Relaxed surfaces of Zr5BN4 (I4/m)

Miller indices refer to the conventional cell with roughly a = 7.4 Å, c = 4.7 Å. A slab's termination, or an adsorbate's site, needn't be the most stable one. Unless it was free, the lattice is the bulk crystal's, which may come from another functional.

A (001) slab (4 B, 16 N and 20 Zr atoms), relaxed in RPBE:
40
Lattice="7.4077 0 0 0 7.4077 0 0 0 21.9923" pbc="T T F"
B 3.704 3.704 7.369
N 5.195 0.743 7.522
N 0.743 2.213 7.522
N 6.664 5.195 7.522
N 2.213 6.664 7.522
Zr 0 0 7.593
Zr 2.945 1.452 7.619
Zr 5.956 2.945 7.619
Zr 1.452 4.463 7.619
Zr 4.463 5.956 7.619
N 2.961 1.483 9.749
N 5.925 2.961 9.749
N 1.483 4.447 9.749
N 4.447 5.925 9.749
B 0 0 9.816
Zr 3.704 3.704 9.814
Zr 5.18 0.749 9.885
Zr 0.749 2.228 9.885
Zr 6.659 5.18 9.885
Zr 2.228 6.659 9.885
Zr 2.955 1.476 12.108
Zr 5.931 2.955 12.108
Zr 1.476 4.452 12.108
Zr 4.452 5.931 12.108
Zr 0 0 12.179
N 5.187 0.743 12.244
N 0.743 2.221 12.244
B 3.704 3.704 12.176
N 6.665 5.187 12.244
N 2.221 6.665 12.244
Zr 5.156 0.759 14.374
Zr 0.759 2.252 14.374
Zr 3.704 3.704 14.399
Zr 6.649 5.156 14.374
Zr 2.252 6.649 14.374
N 2.96 1.491 14.47
N 5.917 2.96 14.47
N 1.491 4.447 14.47
N 4.447 5.917 14.47
B 0 0 14.623

A (001) slab with H added as an adsorbate (4 B, 1 H, 16 N and 20 Zr atoms), relaxed in RPBE with the first 20 atoms held:
41
Lattice="7.4077 0 0 0 7.4077 0 0 0 21.9923" pbc="T T F"
B 3.704 3.704 6.119
Zr 0 0 6.343
N 5.195 0.743 6.272
N 0.743 2.213 6.272
N 6.664 5.195 6.272
N 2.213 6.664 6.272
Zr 2.945 1.452 6.369
Zr 5.956 2.945 6.369
Zr 1.452 4.463 6.369
Zr 4.463 5.956 6.369
N 2.961 1.483 8.499
N 5.925 2.961 8.499
N 1.483 4.447 8.499
N 4.447 5.925 8.499
B 0 0 8.566
Zr 5.18 0.749 8.635
Zr 0.749 2.228 8.635
Zr 3.704 3.704 8.564
Zr 6.659 5.18 8.635
Zr 2.228 6.659 8.635
Zr 2.961 1.483 10.847
Zr 5.926 2.955 10.843
Zr 4.454 5.928 10.843
B 3.702 3.707 10.92
Zr 1.477 4.447 10.851
Zr 0.004 7.402 10.927
N 5.193 0.739 10.98
N 0.74 2.214 10.981
N 6.665 5.187 10.988
N 2.223 6.67 10.989
Zr 5.125 0.792 13.102
Zr 0.783 2.281 13.106
Zr 3.703 3.706 13.142
Zr 6.624 5.137 13.108
Zr 2.273 6.626 13.113
N 2.967 1.499 13.234
N 5.917 2.987 13.212
N 1.493 4.443 13.229
N 4.421 5.931 13.221
B 7.396 0.018 13.477
H 0.38 6.63 14.391

A (001) slab with H added as an adsorbate (4 B, 1 H, 16 N and 20 Zr atoms), relaxed in RPBE with the first 20 atoms held:
41
Lattice="7.4077 0 0 0 7.4077 0 0 0 21.9923" pbc="T T F"
B 3.704 3.704 6.119
Zr 0 0 6.343
N 5.195 0.743 6.272
N 0.743 2.213 6.272
N 6.664 5.195 6.272
N 2.213 6.664 6.272
Zr 2.945 1.452 6.369
Zr 5.956 2.945 6.369
Zr 1.452 4.463 6.369
Zr 4.463 5.956 6.369
N 2.961 1.483 8.499
N 5.925 2.961 8.499
N 1.483 4.447 8.499
N 4.447 5.925 8.499
B 0 0 8.566
Zr 5.18 0.749 8.635
Zr 0.749 2.228 8.635
Zr 3.704 3.704 8.564
Zr 6.659 5.18 8.635
Zr 2.228 6.659 8.635
Zr 2.957 1.483 10.841
Zr 5.925 2.957 10.841
Zr 1.483 4.451 10.841
Zr 4.451 5.925 10.841
Zr 0 0 10.94
B 3.704 3.704 10.924
N 5.186 0.738 10.983
N 0.738 2.221 10.983
N 6.669 5.186 10.983
N 2.221 6.669 10.983
Zr 5.121 0.79 13.092
Zr 0.79 2.286 13.092
Zr 3.704 3.704 13.148
Zr 6.618 5.121 13.092
Zr 2.286 6.618 13.092
N 2.964 1.492 13.234
N 5.916 2.964 13.234
N 1.492 4.443 13.234
N 4.443 5.916 13.234
B 0 0 13.403
H 0 0 14.655

A (310) slab (4 B, 16 N and 20 Zr atoms), relaxed in RPBE:
40
Lattice="4.6616 0 0 2.3308 11.7127 0 0 0 22.0567" pbc="T T F"
B 2.331 2.332 7.393
N 4.661 4.766 7.532
N 2.331 7.055 7.529
N 4.661 9.329 7.503
Zr 4.661 2.313 7.6
Zr 2.331 4.73 7.624
Zr 2.331 9.382 7.611
N 2.331 11.683 7.573
Zr 4.662 7.05 7.684
Zr 4.661 11.653 7.67
N 2.331 0.026 9.823
N 4.661 2.345 9.769
N 2.331 4.675 9.759
Zr 4.661 4.667 9.843
N 4.662 7.007 9.8
B 2.331 9.369 9.84
Zr 4.661 0.007 9.915
Zr 2.331 2.343 9.884
Zr 2.331 7.027 9.93
Zr 4.662 9.383 9.937
Zr 4.662 2.335 12.142
Zr 2.331 4.672 12.12
Zr 4.662 7.029 12.127
Zr 2.331 -0.001 12.173
N 2.331 2.316 12.234
B 4.661 4.686 12.216
Zr 2.331 9.388 12.213
N 2.331 7.048 12.256
N 4.662 9.381 12.298
N 2.331 11.71 12.288
Zr 2.331 2.402 14.387
Zr 4.661 4.673 14.446
Zr 2.331 7.005 14.373
Zr 4.661 9.325 14.433
Zr 4.662 0.029 14.457
N 4.661 2.372 14.483
N 4.662 7 14.528
N 2.331 9.289 14.524
N 2.331 4.726 14.553
B 2.331 0.011 14.663

A (310) slab with H added as an adsorbate (8 B, 1 H, 32 N and 40 Zr atoms), relaxed in RPBE with the first 40 atoms held:
81
Lattice="9.3231 0 0 2.3308 11.7127 0 0 0 22.0567" pbc="T T F"
B 2.331 2.332 6.143
B 6.992 2.332 6.143
Zr 4.661 2.313 6.35
Zr 9.323 2.313 6.35
N 4.661 4.766 6.282
N 9.323 4.766 6.282
N 2.331 7.055 6.279
N 6.992 7.055 6.279
N 4.661 9.329 6.253
N 9.323 9.329 6.253
N 2.331 11.683 6.323
N 6.992 11.683 6.323
Zr 2.331 4.73 6.374
Zr 6.992 4.73 6.374
Zr 4.662 7.05 6.434
Zr 9.323 7.05 6.434
Zr 2.331 9.382 6.361
Zr 6.992 9.382 6.361
Zr 4.661 11.653 6.42
Zr 9.323 11.653 6.42
N 4.661 2.345 8.519
N 9.323 2.345 8.519
N 2.331 4.675 8.509
N 6.992 4.675 8.509
N 2.331 0.026 8.573
N 6.992 0.026 8.573
Zr 2.331 2.343 8.634
Zr 6.992 2.343 8.634
Zr 4.661 4.667 8.593
Zr 9.323 4.667 8.593
N 4.662 7.007 8.55
N 9.323 7.007 8.55
B 2.331 9.369 8.59
B 6.992 9.369 8.59
Zr 4.661 0.007 8.665
Zr 9.323 0.007 8.665
Zr 2.331 7.027 8.68
Zr 6.992 7.027 8.68
Zr 4.662 9.383 8.687
Zr 9.323 9.383 8.687
Zr 2.321 0.004 10.919
Zr 4.663 2.332 10.89
Zr 9.318 2.334 10.894
Zr 2.331 4.677 10.865
Zr 6.994 4.673 10.868
Zr 4.661 7.027 10.869
Zr 9.323 7.022 10.867
Zr 9.326 11.708 10.914
N 2.332 2.317 11
N 6.99 2.317 10.985
B 4.662 4.684 10.969
B 9.321 4.681 10.967
N 2.331 7.045 11.014
N 6.994 7.045 11.013
Zr 2.33 9.377 10.963
Zr 6.992 9.381 10.961
N 9.324 9.37 11.047
N 2.329 11.7 11.049
N 6.994 11.704 11.039
N 4.663 9.375 11.058
Zr 2.328 2.418 13.14
Zr 6.982 2.389 13.137
Zr 2.326 6.999 13.123
Zr 7.004 7.001 13.121
Zr 4.686 0.009 13.186
Zr 9.302 0.014 13.203
N 4.667 2.375 13.233
N 9.319 2.38 13.22
Zr 4.669 4.673 13.198
Zr 9.309 4.673 13.194
Zr 4.672 9.282 13.184
Zr 9.329 9.312 13.178
N 2.332 4.694 13.298
N 6.992 4.715 13.295
N 4.657 6.997 13.297
N 9.325 6.992 13.29
N 2.332 9.27 13.273
N 6.996 9.279 13.267
B 7.002 0.006 13.418
B 4.667 11.701 13.535
H 1.763 0.666 14.452

A (310) slab with H added as an adsorbate (8 B, 1 H, 32 N and 40 Zr atoms), relaxed in RPBE with the first 40 atoms held:
81
Lattice="9.3231 0 0 2.3308 11.7127 0 0 0 22.0567" pbc="T T F"
B 2.331 2.332 6.143
B 6.992 2.332 6.143
Zr 4.661 2.313 6.35
Zr 9.323 2.313 6.35
N 4.661 4.766 6.282
N 9.323 4.766 6.282
N 2.331 7.055 6.279
N 6.992 7.055 6.279
N 4.661 9.329 6.253
N 9.323 9.329 6.253
N 2.331 11.683 6.323
N 6.992 11.683 6.323
Zr 2.331 4.73 6.374
Zr 6.992 4.73 6.374
Zr 4.662 7.05 6.434
Zr 9.323 7.05 6.434
Zr 2.331 9.382 6.361
Zr 6.992 9.382 6.361
Zr 4.661 11.653 6.42
Zr 9.323 11.653 6.42
N 4.661 2.345 8.519
N 9.323 2.345 8.519
N 2.331 4.675 8.509
N 6.992 4.675 8.509
N 2.331 0.026 8.573
N 6.992 0.026 8.573
Zr 2.331 2.343 8.634
Zr 6.992 2.343 8.634
Zr 4.661 4.667 8.593
Zr 9.323 4.667 8.593
N 4.662 7.007 8.55
N 9.323 7.007 8.55
B 2.331 9.369 8.59
B 6.992 9.369 8.59
Zr 4.661 0.007 8.665
Zr 9.323 0.007 8.665
Zr 2.331 7.027 8.68
Zr 6.992 7.027 8.68
Zr 4.662 9.383 8.687
Zr 9.323 9.383 8.687
Zr 2.34 0.003 10.918
Zr 4.667 2.334 10.893
Zr 9.322 2.331 10.891
Zr 2.33 4.676 10.866
Zr 6.991 4.675 10.868
Zr 4.657 7.028 10.869
Zr 9.323 7.024 10.867
Zr 9.321 11.705 10.913
N 2.328 2.316 10.999
N 6.993 2.316 10.984
B 4.664 4.685 10.968
B 9.322 4.681 10.966
N 2.329 7.043 11.013
N 6.993 7.045 11.014
Zr 2.33 9.38 10.963
Zr 6.993 9.377 10.963
N 9.32 9.37 11.048
N 2.328 11.704 11.039
N 6.992 11.7 11.048
N 4.66 9.376 11.059
Zr 2.335 2.42 13.14
Zr 6.997 2.391 13.135
Zr 2.32 6.996 13.121
Zr 6.998 7 13.123
Zr 4.68 0.014 13.202
Zr 9.298 0.011 13.187
N 4.667 2.382 13.22
N 9.32 2.372 13.231
Zr 4.676 4.677 13.197
Zr 9.317 4.67 13.195
Zr 4.649 9.281 13.185
Zr 9.32 9.311 13.181
N 2.326 4.692 13.301
N 6.993 4.714 13.296
N 4.663 6.997 13.299
N 9.323 6.993 13.288
N 2.326 9.274 13.267
N 6.993 9.272 13.271
B 6.983 0.005 13.418
B 4.658 11.7 13.546
H 2.92 0.654 14.457
